Relaxed structures: amorphous SiO2/HfO2 with an oxide layer of 50% Ga and 50% Pr

Each slab has the added oxide between SiO2 below and HfO2 above. Learned potentials melted, quenched and relaxed it. DFT then relaxed only its middle, for up to 12 steps.

A slab (Ga4Hf24O108Pr4Si24), relaxed in r2SCAN:
164
Lattice="10.5 0 0 0 10.5 0 0 0 29" pbc="T T F"
O 1.267 0.123 5.224
O 0.49 7.967 5.329
O 6.557 0.323 5.418
O 2.345 2.781 5.396
O 3.813 0.568 5.536
O 9.202 10.196 5.465
O 9.549 5.747 5.717
O 5.148 8.707 5.825
Si 0.176 9.542 5.796
Si 2.338 1.19 5.854
O 1.743 5.409 5.881
O 7.135 4.186 6.042
O 4.388 4.452 6.109
Si 0.481 6.482 6.114
O 7.004 6.656 6.138
Si 5.132 10.328 6.081
Si 2.765 4.144 6.251
Si 7.849 10.387 6.349
Si 8.097 5.47 6.418
Si 6.256 7.944 6.756
Si 5.749 4.013 6.933
O 7.51 8.94 7.02
O 1.971 1.234 7.437
O 0.181 9.492 7.41
O 5.652 2.505 7.487
O 7.8 0.941 7.611
O 5.297 0.058 7.707
O 0.517 6.892 7.688
O 2.685 3.723 7.822
O 8.501 5.274 7.993
O 5.387 7.601 8.087
Si 6.307 1.23 8.258
O 5.978 4.854 8.323
Si 0.326 8.301 8.479
Si 2.272 2.344 8.567
O 1.971 8.411 8.854
Si 7.285 5.244 9.166
O 3.582 2.03 9.524
O 0.979 2.477 9.474
Si 5.486 7.583 9.706
O 6.219 1.35 9.827
O 10.05 8.47 9.88
O 6.765 6.56 9.982
O 3.983 7.112 10.241
Si 2.433 7.661 10.199
O 7.651 4.086 10.274
O 1.495 6.336 10.413
O 5.752 8.942 10.505
Si 4.774 1.734 10.562
Pr 9.792 2.789 10.833
O 5.303 3.118 11.288
O 1.848 8.714 11.33
Si 0.216 8.849 11.376
O 4.374 0.484 11.469
O 10.266 4.752 11.63
Si 6.855 3.563 11.727
Si 0.798 5.937 11.843
Si 5.313 9.702 11.923
O 10.104 10.19 11.934
O 7.884 2.438 12.218
O 10.383 7.39 12.297
O 6.552 4.814 12.676
Pr 4.027 5.005 12.742
O 6.58 10.261 12.664
O 4.443 8.68 12.819
O 1.925 5.779 12.913
Pr 8.468 0.227 13.608
O 3.565 3.13 13.58
O 8.21 7.875 13.691
Si 9.737 7.517 13.948
O 9.677 5.976 14.579
Ga 4.351 8.408 14.593
O 0.141 8.629 14.634
Pr 7.126 5.906 14.706
O 4.694 6.475 14.686
O 5.805 2.409 15.313
Ga 3.993 2.696 15.268
O 8.432 1.774 15.458
O 0.408 3.734 15.54
O 1.422 6.215 15.657
O 2.869 8.327 15.662
O 5.585 9.185 15.716
O 8.199 9.888 15.721
Si 0.14 5.3 15.812
O 2.889 1.394 16.012
O 0.34 0.539 16.079
Si 7.192 2.599 16.06
Ga 1.133 9.194 16.13
O 3.439 4.223 16.209
O 7.65 4.166 16.202
Ga 1.147 2.238 16.263
Hf 3.268 6.263 16.322
Si 7.04 8.969 16.303
O 7.524 7.431 16.395
O 9.84 5.63 17.236
Hf 9.175 0.501 17.276
O 10.091 8.963 17.505
O 7.272 2.151 17.687
O 9.864 2.411 17.761
O 4.718 5.776 17.79
O 2.07 9.607 17.783
O 7.341 9.371 17.907
O 1.906 2.501 18.025
O 2.192 5.726 18.026
Hf 3.2 0.793 18.108
O 4.545 2.401 18.053
Hf 8.609 4.033 18.199
Hf 8.625 7.482 18.233
Hf 3.529 4.119 18.401
O 7.551 5.779 18.427
O 4.807 0.263 19.154
O 10.12 0.428 19.229
Hf 0.868 9.197 19.403
Hf 6.075 2.243 19.486
Hf 0.567 2.295 19.54
O 10.161 4.2 19.548
Hf 5.847 6.029 19.485
O 10.156 7.415 19.5
O 4.954 7.777 19.522
Hf 0.977 5.852 19.559
Hf 6.114 9.352 19.614
O 4.987 4.167 19.803
O 2.117 0.674 19.897
O 7.536 3.661 19.869
O 7.245 0.633 20.048
O 2.186 4.07 20.021
O 2.064 7.625 20.031
O 7.517 7.734 19.956
O 0.984 2.338 21.63
O 6.23 2.344 21.635
O 0.976 5.842 21.634
O 6.228 5.838 21.62
O 0.977 9.333 21.636
O 6.23 9.334 21.628
O 3.508 2.337 21.829
O 8.757 2.341 21.823
O 3.502 5.838 21.822
O 8.755 5.841 21.832
O 3.505 9.336 21.823
O 8.756 9.342 21.836
Hf 2.393 0.587 22.115
Hf 7.644 0.591 22.119
Hf 2.392 4.087 22.113
Hf 7.641 4.091 22.114
Hf 2.387 7.588 22.117
Hf 7.643 7.59 22.114
Hf 4.976 2.338 23.218
Hf 10.227 2.34 23.212
Hf 4.978 5.837 23.205
Hf 10.226 5.839 23.221
Hf 4.976 9.335 23.211
Hf 10.228 9.339 23.223
O 1.021 0.59 23.585
O 3.83 0.586 23.642
O 6.269 0.587 23.586
O 9.081 0.596 23.647
O 1.021 4.091 23.585
O 3.83 4.089 23.639
O 6.27 4.094 23.586
O 9.079 4.088 23.642
O 1.02 7.59 23.595
O 3.829 7.587 23.638
O 6.269 7.584 23.581
O 9.078 7.591 23.648

A slab (Ga4Hf24O108Pr4Si24), relaxed in r2SCAN:
164
Lattice="10.5 0 0 0 10.5 0 0 0 29" pbc="T T F"
O 7.506 3.908 5.11
O 5.923 6.235 5.3
O 10.264 2.8 5.388
Si 8.931 3.667 5.896
O 4.933 3.802 5.943
Si 6.281 4.722 5.871
O 3.517 6.931 5.929
O 5.306 8.948 5.942
O 1.143 0.468 6.018
O 2.437 2.69 6.024
O 4.754 1.205 6.235
O 9.44 5.187 6.206
Si 5.055 7.336 6.165
Si 0.943 2.064 6.303
O 1.452 8.335 6.424
Si 3.985 2.627 6.572
O 1.377 5.684 6.749
Si 2.263 7.018 6.932
Si 4.836 10.209 6.9
Si 1.723 9.815 7.003
O 8.547 2.899 7.279
O 3.308 9.922 7.328
O 6.855 5.044 7.361
Si 10.419 5.594 7.427
O 5.298 7.05 7.753
O 0.447 2.175 7.873
O 3.798 2.827 8.177
O 10.167 6.987 8.204
O 5.816 10.239 8.206
Si 6.586 6.3 8.345
O 7.691 7.498 8.41
O 1.031 9.946 8.424
Si 9.658 3 8.458
O 2.628 7.058 8.512
O 10.247 4.505 8.61
Si 9.088 7.573 9.239
Si 5.866 0.208 9.741
Si 3.717 2.167 9.726
O 6.535 5.616 9.815
O 9.656 8.955 9.812
O 5.272 1.695 9.924
O 9.316 2.401 9.877
Si 0.612 9.67 9.908
Si 2.409 7.196 10.123
O 7.411 0.336 10.225
O 2.843 0.954 10.273
O 1.818 8.742 10.518
O 8.819 6.696 10.611
O 5.141 9.537 10.611
O 3.302 3.403 10.785
O 1.366 6.197 10.781
O 3.912 7.184 10.752
O 0.4 0.431 10.925
Si 7.316 6.179 11.12
Si 10.146 1.867 11.155
Si 4.983 8.166 11.493
O 0.675 3.059 11.615
O 6.416 7.412 11.642
Si 7.692 0.556 11.8
Si 2.258 3.307 12.014
O 8.945 1.532 12.163
O 7.796 5.133 12.231
O 6.378 1.222 12.487
O 7.944 9.624 12.464
Pr 2.68 10.096 12.495
Pr 10.456 6.052 12.582
O 0.625 8.226 12.946
O 4.384 8.65 12.893
O 2.406 4.645 12.957
O 2.518 2.051 13.085
Ga 3.923 4.97 13.983
Ga 7.348 5.264 14.036
O 5.544 5.887 13.957
O 8.268 7.089 14.095
Hf 6.097 1.671 14.316
Hf 7.756 9.077 14.313
O 4.502 3.209 14.427
O 7.411 3.276 14.352
O 4.218 0.76 14.463
Si 0.489 8.631 14.503
Si 3.288 2.074 14.567
O 10.004 2.214 14.681
O 9.385 4.859 14.668
O 1.558 9.826 14.733
O 9.573 9.403 14.987
Si 8.943 3.319 15.083
O 7.045 0.251 15.213
O 0.336 7.233 15.34
O 3.621 5.535 15.675
O 2.417 2.35 15.863
Hf 5.296 6.685 15.953
O 7.209 5.515 16.057
Hf 8.98 6.735 16.081
O 6.966 8.18 16.063
Pr 0.363 0.822 16.231
O 4.25 8.211 16.414
O 8.589 3.194 16.651
Pr 3.513 3.99 17.521
O 8.804 0.265 17.667
O 5.385 5.634 17.738
O 8.869 7.99 17.68
Hf 7.274 9.426 17.742
O 9.245 5.495 17.789
Ga 3.706 9.269 17.77
O 2.194 10.333 17.752
Hf 7.331 4.237 17.915
O 5.346 10.309 17.904
O 1.561 5.069 18.019
O 5.941 2.825 18.182
O 0.545 2.263 18.392
Ga 10.44 4.069 18.503
O 3.558 7.775 18.99
O 3.477 2.313 19.106
O 8.716 3.235 19.137
O 6.806 8.065 19.18
Hf 5.251 1.252 19.348
Hf 1.973 0.984 19.37
Hf 9.042 1.289 19.377
Hf 1.903 6.524 19.415
Hf 9.089 6.853 19.383
O 0.345 7.723 19.444
Hf 5.329 6.687 19.468
O 7.154 5.443 19.732
O 7.196 0.379 19.772
O 3.686 5.36 19.893
O 0.141 0.198 19.959
O 0.051 5.26 19.973
O 3.702 10.47 19.966
O 1.909 1.28 21.547
O 5.41 1.284 21.547
O 8.91 1.279 21.548
O 1.908 6.528 21.531
O 5.405 6.532 21.53
O 8.912 6.528 21.534
O 1.909 3.998 21.731
O 5.411 4.003 21.734
O 8.913 3.998 21.729
O 1.908 9.253 21.738
O 5.41 9.257 21.741
O 8.908 9.253 21.738
Hf 0.161 5.115 22.013
Hf 3.659 5.114 22.012
Hf 7.162 5.114 22.01
Hf 0.159 10.367 22.029
Hf 3.659 10.367 22.029
Hf 7.16 10.368 22.031
Hf 1.91 2.53 23.129
Hf 5.411 2.532 23.128
Hf 8.912 2.532 23.128
Hf 1.908 7.774 23.12
Hf 5.408 7.775 23.12
Hf 8.909 7.776 23.121
O 0.163 1.233 23.505
O 3.66 1.233 23.504
O 7.16 1.235 23.506
O 0.159 3.677 23.547
O 3.659 3.675 23.545
O 7.163 3.677 23.544
O 0.162 6.479 23.489
O 3.657 6.477 23.488
O 7.157 6.48 23.484
O 3.657 8.919 23.549
O 0.157 8.92 23.551
O 7.16 8.92 23.553

A slab (Ga4Hf24O108Pr4Si24), relaxed in r2SCAN:
164
Lattice="10.5 0 0 0 10.5 0 0 0 29" pbc="T T F"
O 0.204 5.249 5.218
O 2.096 7.242 5.351
O 9.776 2.42 5.472
O 7.091 1.838 5.618
O 10 7.893 5.573
O 7.37 8.236 5.556
O 4.869 7.239 5.687
O 8.949 10.359 5.681
Si 0.604 6.722 5.838
Si 8.625 1.405 6.104
Si 10.411 3.842 6.054
O 4.255 3.054 6.223
Si 3.409 7.758 6.196
Si 8.78 8.806 6.154
O 3.461 9.398 6.22
Si 6.324 7.329 6.408
Si 5.748 2.313 6.505
O 1.421 3.504 6.637
O 7.015 5.874 6.598
O 5.224 0.851 7.027
O 9.135 4.276 6.967
Si 2.862 2.906 7.144
O 2.651 1.291 7.213
Si 3.783 0.12 7.251
O 6.499 3.457 7.377
Si 7.624 4.631 7.421
O 0.657 6.54 7.455
O 8.755 1.414 7.747
O 3.221 7.095 7.674
O 8.639 8.682 7.803
O 6.136 8.044 7.872
Si 1.826 6.92 8.497
O 3.176 3.6 8.602
O 3.758 9.966 8.712
Si 7.291 8.768 8.762
O 7.843 4.937 8.985
O 7.026 10.352 9.01
Si 8.099 1.089 9.246
O 1.661 8.324 9.332
O 1.87 5.747 9.616
Si 2.143 4.117 9.721
O 7.357 2.429 9.775
Si 2.897 9.3 9.922
O 0.655 3.434 9.954
O 7.431 7.868 10.087
Si 7.273 3.996 10.173
O 5.784 4.575 10.416
O 9.085 0.623 10.454
O 3.729 8.261 10.83
O 2.407 0.012 10.852
O 2.631 3.708 11.202
O 10.049 8.884 11.429
O 8.202 4.317 11.48
Si 1.049 3.289 11.599
Pr 0.226 6.776 11.675
Si 7.289 8.003 11.694
Si 9.144 10.146 11.798
Si 5.099 4.636 11.908
O 4.025 5.89 11.857
O 7.629 9.517 12.074
O 1.03 1.794 12.183
Si 4.254 7.467 12.152
O 4.948 3.101 12.267
O 8.261 6.796 12.325
O 5.829 7.782 12.289
Si 2.105 0.553 12.361
O 0.472 4.478 12.474
Si 7.798 5.235 12.769
O 6.226 5.223 12.943
O 1.362 9.925 13.23
O 9.325 0.344 13.254
O 3.284 1.081 13.305
O 3.602 8.023 13.522
O 0.937 6.979 13.736
Ga 4.044 2.665 13.751
O 8.587 4.837 14.095
O 7.593 2.316 14.203
O 3.36 4.297 14.227
Ga 1.894 8.438 14.228
Ga 7.876 0.522 14.425
O 10.176 2.894 14.706
Si 8.644 3.344 14.841
Pr 1.198 4.752 14.897
O 6.253 10.315 14.926
Pr 0.582 0.802 15.246
O 4.962 2.644 15.386
O 5.598 6.105 15.489
Pr 5.05 8.261 15.609
O 1.835 9.286 15.807
O 8.803 0.039 16.011
Ga 5.279 0.99 15.999
O 2.017 2.665 15.965
Hf 4.492 4.679 16.003
O 2.869 5.959 16.145
O 8.38 3.564 16.406
O 4 10.39 16.581
O 6.489 8.566 17.549
O 6.297 1.147 17.613
O 5.976 4.334 17.605
O 3.862 7.936 17.621
O 1.079 0.839 17.683
O 0.939 4.698 17.693
Hf 7.799 10.094 17.731
Hf 2.575 9.689 17.814
Hf 2.09 2.856 17.889
Hf 7.473 2.998 18.033
O 1.317 7.991 17.953
O 3.525 4.367 18.096
Hf 2.519 6.322 18.101
O 8.659 1.346 18.547
O 3.52 1.729 18.671
O 9.328 9.51 18.848
O 9.321 6.498 18.968
Hf 5.3 8.087 19.215
O 8.602 3.834 19.312
Hf 10.249 4.809 19.345
Hf 5.12 0.926 19.419
Hf 10.419 0.876 19.355
Hf 5.19 4.792 19.395
Hf 10.471 7.98 19.406
O 3.982 9.711 19.385
O 3.957 6.417 19.529
O 0.881 2.755 19.66
O 6.103 2.812 19.807
O 6.415 6.344 19.819
O 6.531 9.863 19.795
O 1.257 6.266 19.89
O 1.207 9.833 19.853
O 5.236 1.07 21.489
O 10.488 1.071 21.488
O 5.236 4.57 21.491
O 10.487 4.569 21.485
O 5.237 8.069 21.487
O 10.486 8.075 21.487
O 2.515 1.074 21.682
O 7.765 1.067 21.688
O 2.515 4.573 21.684
O 7.763 4.566 21.684
O 2.514 8.075 21.679
O 7.764 8.071 21.686
Hf 1.401 2.823 21.97
Hf 6.649 2.817 21.974
Hf 1.401 6.324 21.968
Hf 6.65 6.318 21.972
Hf 1.398 9.824 21.968
Hf 6.65 9.819 21.973
Hf 3.984 1.071 23.074
Hf 9.238 1.069 23.076
Hf 3.986 4.572 23.075
Hf 9.237 4.568 23.071
Hf 3.984 8.072 23.071
Hf 9.237 8.072 23.073
O 0.032 2.822 23.444
O 5.281 2.819 23.447
O 0.033 6.324 23.441
O 5.283 6.323 23.447
O 0.028 9.824 23.443
O 5.275 9.819 23.441
O 2.839 2.823 23.499
O 8.09 2.82 23.501
O 2.84 6.324 23.494
O 8.092 6.318 23.496
O 2.834 9.823 23.498
O 8.086 9.82 23.506

A slab (Ga4Hf24O108Pr4Si24), relaxed in r2SCAN:
164
Lattice="10.5 0 0 0 10.5 0 0 0 29" pbc="T T F"
O 7.592 0.254 5.369
O 5.003 0.852 5.359
O 8.409 8.034 5.374
O 2.281 0.068 5.646
O 10.147 10.115 5.595
O 7.334 5.437 5.746
O 4.732 4.597 5.809
O 6.743 2.852 5.915
Si 8.635 9.6 5.897
Si 6.46 1.243 6.029
O 3.147 2.494 6.113
O 2.041 4.934 6.083
Si 3.574 0.929 6.158
O 9.927 5.965 6.179
Si 8.407 6.592 6.205
Si 6.264 4.363 6.364
Si 3.355 4.049 6.497
Si 0.918 10.482 6.544
Si 0.693 5.272 6.95
O 0.814 1.424 7.266
O 8.428 9.501 7.506
O 3.861 0.274 7.633
O 6.341 0.931 7.622
O 0.218 3.897 7.615
O 7.872 6.981 7.697
O 0.94 9.397 7.748
O 5.873 8.886 7.813
O 6.105 4.55 7.996
O 3.555 4.084 8.123
O 1.153 6.205 8.178
Si 7.405 8.448 8.201
Si 5.293 10.36 8.274
Si 0.314 2.493 8.356
Si 1.157 7.886 8.556
O 9.287 2.164 8.749
Si 4.897 4.13 9.037
O 2.646 8.11 9.161
O 1.202 2.658 9.747
O 0.021 7.832 9.693
O 5.266 2.768 9.801
O 7.253 8.489 9.834
O 5.324 10.386 9.883
O 4.692 5.318 10.099
Si 9.033 2.057 10.386
O 7.478 1.71 10.748
Si 3.006 8.007 10.735
Si 5.999 9.096 10.67
O 9.284 3.598 10.917
O 8.703 6.251 10.896
O 4.621 8.238 10.929
O 9.984 0.98 11.078
Si 6.255 2.704 11.098
Si 9.905 7.374 11.139
O 2.715 6.509 11.24
Si 1.724 2.683 11.313
O 2.963 3.78 11.348
O 6.863 4.205 11.369
Si 3.682 5.246 11.357
Si 8.391 4.784 11.552
O 2.201 9.142 11.568
O 9.539 8.843 11.735
O 2.167 1.191 11.777
Ga 0.643 10.28 11.83
O 6.384 9.625 12.118
O 0.393 6.689 12.203
O 5.331 2.269 12.37
O 0.837 3.272 12.594
Pr 4.13 10.385 12.725
O 4.473 5.313 12.77
O 8.591 4.948 13.155
Pr 8.159 9.209 13.546
O 0.285 10.12 13.646
O 6.839 6.918 13.799
Hf 4.624 3.559 13.851
O 4.017 8.263 13.853
Ga 0.518 6.792 13.992
Si 1.198 3.606 14.136
Si 8.078 5.99 14.302
Ga 5.047 6.811 14.344
O 2.773 2.993 14.401
O 9.235 7.128 14.547
O 0.997 5.133 14.602
O 8.2 0.588 14.725
O 2.705 10.428 14.749
Si 1.204 9.68 14.891
O 5.424 10.442 14.913
O 5.903 2.735 15.077
O 1.239 8.085 15.075
O 4.95 5.093 15.167
O 0.539 2.742 15.351
O 7.836 5.057 15.595
Ga 4.191 9.222 15.571
Hf 6.844 0.969 15.937
O 5.237 7.738 16.021
Hf 2.134 1.609 16.102
O 0.817 10.421 16.298
Hf 6.223 4.225 16.547
O 3.996 1.833 16.792
O 7.636 2.705 16.974
Pr 9.791 4.257 17.057
O 7.476 10.027 17.328
O 3.523 9.191 17.388
O 3.186 5.969 17.577
O 6.129 5.883 17.74
O 8.963 6.466 17.667
Pr 9.738 8.746 17.739
O 1.865 2.416 17.893
Hf 4.599 7.297 17.865
O 5.721 3.465 18.392
O 9.579 2.462 18.528
Hf 4.054 2.397 18.724
O 1.074 7.805 18.683
O 0.613 4.605 18.869
O 0.622 0.096 19.053
O 5.796 1.06 19.069
Hf 7.518 2.494 19.075
Hf 2.016 5.887 19.141
Hf 7.573 6.365 19.064
O 6.052 7.99 19.122
Hf 2.299 9.411 19.081
Hf 6.829 9.852 19.249
Hf 0.719 2.049 19.43
O 8.145 4.408 19.553
O 8.518 8.115 19.645
O 8.323 0.689 19.734
O 3.173 0.779 19.658
O 3.282 4.158 19.668
O 3.399 7.741 19.665
O 1.991 2.541 21.278
O 7.24 2.545 21.289
O 1.988 6.045 21.283
O 7.236 6.047 21.295
O 1.987 9.536 21.278
O 7.234 9.54 21.291
O 4.52 2.54 21.48
O 9.767 2.542 21.484
O 4.518 6.041 21.476
O 9.764 6.042 21.483
O 4.516 9.538 21.485
O 9.763 9.538 21.487
Hf 3.406 0.789 21.762
Hf 8.655 0.79 21.773
Hf 3.404 4.29 21.761
Hf 8.652 4.291 21.776
Hf 3.401 7.788 21.764
Hf 8.648 7.79 21.778
Hf 0.744 2.538 22.867
Hf 5.989 2.539 22.873
Hf 0.739 6.039 22.869
Hf 5.984 6.039 22.876
Hf 0.743 9.536 22.868
Hf 5.988 9.538 22.876
O 2.038 0.787 23.232
O 7.285 0.792 23.244
O 2.038 4.286 23.235
O 2.038 7.792 23.242
O 4.842 0.791 23.296
O 10.098 0.79 23.296
O 4.841 4.292 23.293
O 7.284 4.287 23.25
O 10.097 4.292 23.298
O 4.841 7.786 23.296
O 7.284 7.794 23.256
O 10.095 7.787 23.3

A slab (Ga4Hf24O108Pr4Si24), relaxed in r2SCAN:
164
Lattice="10.5 0 0 0 10.5 0 0 0 29" pbc="T T F"
O 1.678 7.81 5.13
O 2.26 10.498 5.363
O 1.025 2.388 5.572
O 1.518 5.007 5.628
O 9.948 6.637 5.595
O 4.038 8.484 5.782
O 7.526 5.428 5.901
Si 1.042 6.544 5.911
Si 2.509 8.99 5.888
Si 2.102 1.363 6.238
O 3.497 2.172 6.228
O 5.747 3.474 6.303
Si 0.705 3.779 6.347
O 9.637 4.157 6.321
O 5.216 6.1 6.263
O 5.687 0.768 6.388
Si 9.001 5.64 6.449
Si 6.244 4.941 6.748
Si 4.978 2.168 6.842
Si 4.938 7.596 6.79
O 6.199 8.6 7.062
O 2.074 9.091 7.441
O 1.365 6.654 7.51
Si 6.011 10.142 7.529
O 1.629 1.094 7.786
O 0.963 3.523 7.949
O 8.922 6.267 7.941
O 7.383 0.137 8.197
O 9.574 1.588 8.246
O 4.189 7.248 8.159
O 6.573 4.87 8.355
Si 1.471 7.997 8.436
O 4.911 2.234 8.485
Si 0.591 2.062 8.59
O 4.709 10.22 8.555
O 10.448 8.305 8.863
Si 8.236 1.189 9.065
O 7.371 2.553 9.185
Si 9.392 7.126 9.231
Si 4.504 1.002 9.494
Si 7.308 4.093 9.622
Si 3.631 6.747 9.554
O 3.104 5.204 9.745
O 2.361 7.736 9.768
O 8.031 7.492 10.043
O 3.05 0.746 10.124
O 0.819 2.036 10.181
O 8.865 4.301 10.205
O 10.374 6.316 10.213
O 4.889 6.854 10.54
O 8.589 0.775 10.612
O 5.593 0.953 10.677
O 6.276 4.451 10.851
Si 2.11 1.616 11.103
Si 10.114 5.023 11.096
Si 2.789 4.503 11.187
O 3.057 2.928 11.334
O 6.49 9.06 11.429
O 1.175 4.589 11.461
Si 5.442 5.691 11.536
Si 7.471 7.79 11.549
Si 5.805 10.444 11.925
Si 8.459 0.95 12.213
O 4.008 5.126 12.184
O 6.618 6.575 12.256
O 1.639 0.943 12.448
O 9.46 5.249 12.536
O 8.781 8.014 12.469
O 4.457 10.281 12.737
O 6.983 0.655 12.787
O 9.497 10.431 12.934
O 8.822 2.355 12.977
Ga 8.281 4.167 13.277
Si 9.319 8.938 13.688
Ga 0.993 0.121 13.91
O 6.694 4.494 13.992
O 0.387 8.809 14.15
Ga 4.096 10.067 14.477
O 8.252 8.972 14.854
Ga 9.142 1.997 14.966
O 9.148 3.854 14.985
O 4.18 8.292 14.977
O 2.422 10.461 15.137
O 0.134 1.091 15.202
O 1.626 5.979 15.477
O 5.368 0.249 15.611
Pr 3.487 4.307 15.94
Pr 6.348 8.506 15.932
Hf 6.914 4.597 15.96
Hf 0.05 4.938 16.02
Pr 2.176 8.098 16.05
O 5.559 3.108 16.212
O 1.301 3.409 16.244
O 5.432 5.938 16.251
O 8.606 5.991 16.277
O 8.096 1.844 16.431
Pr 1.584 1.248 17.226
Hf 5.192 1.314 17.296
O 3.615 2.584 17.797
O 3.667 7.785 17.903
O 6.783 10.127 17.852
O 3.606 10.499 17.857
O 10.121 0.114 18.022
O 10.247 4.94 17.987
O 3.415 5.163 18.044
O 6.88 7.485 18.006
O 10.432 7.723 18.029
O 7.005 4.928 18.097
Hf 8.299 0.999 18.214
Hf 8.768 6.448 18.313
Hf 5.097 6.305 18.386
O 6.418 2.056 18.767
O 1.453 2.559 19.269
O 8.862 2.617 19.311
Hf 10.244 9.133 19.431
Hf 3.613 9.178 19.412
Hf 3.162 3.792 19.454
Hf 7.067 3.705 19.627
Hf 10.488 3.832 19.632
Hf 6.829 8.898 19.586
O 8.611 7.841 19.808
O 5.136 4.731 19.948
O 5.17 7.672 19.891
O 1.67 9.736 19.86
O 8.498 10.329 20.009
O 1.652 4.993 20.099
O 8.682 5.089 20.058
O 5.198 10.25 20.068
O 3.392 3.804 21.694
O 6.894 3.804 21.696
O 10.395 3.806 21.698
O 3.394 9.054 21.683
O 6.891 9.056 21.684
O 10.394 9.059 21.682
O 3.393 1.08 21.878
O 6.893 1.081 21.881
O 10.393 1.085 21.879
O 3.394 6.328 21.889
O 6.895 6.329 21.887
O 10.394 6.331 21.878
Hf 1.643 5.214 22.178
Hf 5.144 5.214 22.179
Hf 8.644 5.213 22.18
Hf 1.643 10.466 22.165
Hf 5.142 10.464 22.164
Hf 8.643 10.467 22.164
Hf 3.394 2.546 23.274
Hf 6.893 2.546 23.276
Hf 10.394 2.547 23.277
Hf 3.394 7.802 23.27
Hf 6.895 7.803 23.27
Hf 10.394 7.801 23.265
O 5.142 3.839 23.649
O 1.642 9.092 23.636
O 5.142 9.093 23.637
O 8.64 9.092 23.633
O 1.643 1.397 23.696
O 5.142 1.398 23.694
O 8.643 1.397 23.698
O 1.645 3.84 23.65
O 8.643 3.839 23.652
O 1.639 6.652 23.7
O 5.144 6.653 23.703
O 8.647 6.653 23.7

A slab (Ga4Hf24O108Pr4Si24), relaxed in r2SCAN:
164
Lattice="10.5 0 0 0 10.5 0 0 0 29" pbc="T T F"
O 0.426 2.668 5.189
O 3.056 2.138 5.312
O 5.72 2.302 5.254
O 8.345 2.953 5.342
O 6.562 4.777 5.82
Si 6.883 3.196 5.95
Si 9.728 3.36 6.05
Si 4.426 1.811 6.103
Si 1.737 2.535 6.145
O 4.343 6.039 6.144
O 10.031 4.957 6.175
O 3.531 8.483 6.223
O 1.696 6.511 6.323
O 4.562 0.267 6.479
Si 3.181 6.99 6.724
O 1.871 3.975 6.914
Si 5.746 5.693 6.869
Si 0.891 5.282 7.015
O 1.403 1.349 7.221
Si 4.098 9.515 7.346
O 6.633 6.939 7.357
O 4.299 2.592 7.526
O 6.863 2.815 7.544
O 9.836 2.84 7.604
O 9.449 0.381 8.079
Si 0.095 1.511 8.177
O 5.412 4.876 8.23
O 5.341 8.984 8.235
Si 5.512 3.273 8.345
O 3.284 7.019 8.359
O 7.892 8.933 8.407
O 2.936 9.624 8.497
O 0.522 5.616 8.554
Si 6.588 8.017 8.561
Si 8.633 10.091 9.212
Si 2.946 8.235 9.455
O 0.532 1.853 9.678
O 7.55 0.638 9.841
O 5.549 2.543 9.784
O 6.501 7.323 9.985
O 9.62 3.981 10.091
Si 0.183 5.197 10.067
O 1.501 8.274 10.223
O 9.624 9.515 10.352
Si 6.394 1.425 10.62
O 4.046 7.983 10.638
O 1.616 4.891 10.821
Si 5.31 7.008 11.039
O 9.981 6.315 11.054
Si 0.549 9.264 11.097
O 4.987 5.466 11.176
O 1.326 0.176 11.287
Si 0.664 1.635 11.269
O 5.404 0.403 11.377
Ga 8.676 3.306 11.452
O 7.065 2.431 11.737
O 9.674 1.813 12.028
O 1.683 2.624 12.043
Si 1.701 4.24 12.313
O 8.171 4.792 12.423
Si 9.513 5.725 12.511
O 6.03 7.472 12.466
O 0.28 8.934 12.657
Pr 5.427 4.029 12.799
Si 5.388 0.303 13.024
O 0.222 4.616 12.998
O 2.978 4.591 13.234
O 6.929 0.19 13.481
O 4.527 1.628 13.472
O 9.416 6.851 13.593
O 4.644 9.42 13.55
Ga 8.382 1.186 13.763
Si 5.291 7.897 13.815
O 1.953 0.086 14.031
Si 0.531 9.82 14.018
O 4.091 6.907 14.22
O 9.857 0.366 14.413
Ga 3.046 1.488 14.631
O 8.096 2.744 14.71
O 5.197 4.204 15.137
O 2.175 2.99 15.193
O 6.072 8.171 15.222
O 0.785 8.653 15.158
Hf 3.202 4.909 15.438
Hf 10.043 6.969 15.451
Pr 3.085 8.641 15.527
Pr 10.286 3.439 15.619
O 1.127 5.494 15.615
O 8.628 8.343 15.821
Ga 6.596 3.149 15.907
O 8.882 5.4 15.944
O 3.506 0.479 16.095
O 5.974 1.477 16.127
Si 7.178 8.188 16.407
O 3.051 6.585 16.735
O 10.102 1.811 17.513
O 7.285 3.903 17.51
O 2.966 4.175 17.462
O 7.019 6.951 17.455
O 6.888 9.43 17.495
Hf 5.136 0.403 17.551
O 10.336 6.935 17.616
O 3.684 9.239 17.708
O 10.401 4.402 17.822
Pr 1.742 0.497 17.881
Hf 1.58 5.718 17.901
O 10.237 9.689 17.903
Hf 8.585 5.623 17.966
Hf 8.639 0.479 18.294
O 6.719 1.286 18.585
O 3.956 1.597 18.551
O 1.775 7.209 19.235
Hf 10.404 3.065 19.34
Hf 3.328 3.309 19.283
Hf 10.403 8.302 19.294
Hf 6.98 3.08 19.379
Hf 3.552 8.246 19.425
Hf 6.767 8.17 19.381
O 1.605 2.082 19.459
O 5.137 7.074 19.489
O 8.612 7.14 19.453
O 8.804 1.879 19.713
O 8.583 4.441 19.736
O 5.199 4.012 19.752
O 1.659 4.589 19.758
O 1.686 9.639 19.799
O 5.24 9.654 19.759
O 8.573 9.665 19.805
O 10.411 8.527 21.45
O 3.413 3.276 21.457
O 6.921 3.274 21.46
O 10.411 3.276 21.46
O 3.412 8.528 21.45
O 6.916 8.523 21.452
O 3.415 0.554 21.646
O 6.914 0.551 21.641
O 10.411 0.554 21.644
O 3.411 5.8 21.653
O 6.913 5.8 21.653
O 10.409 5.801 21.652
Hf 1.659 4.687 21.943
Hf 5.162 4.688 21.944
Hf 8.661 4.683 21.947
Hf 1.661 9.94 21.93
Hf 5.163 9.937 21.934
Hf 8.662 9.934 21.93
Hf 3.414 2.023 23.039
Hf 6.915 2.016 23.039
Hf 10.411 2.019 23.04
Hf 3.409 7.276 23.037
Hf 6.912 7.273 23.039
Hf 10.41 7.275 23.036
O 1.663 3.314 23.414
O 5.161 3.314 23.414
O 8.662 3.311 23.422
O 1.658 8.567 23.402
O 5.158 8.569 23.408
O 8.662 8.566 23.408
O 1.662 0.873 23.459
O 5.166 0.872 23.462
O 8.66 0.867 23.46
O 1.659 6.126 23.467
O 5.161 6.128 23.466
O 8.659 6.124 23.469
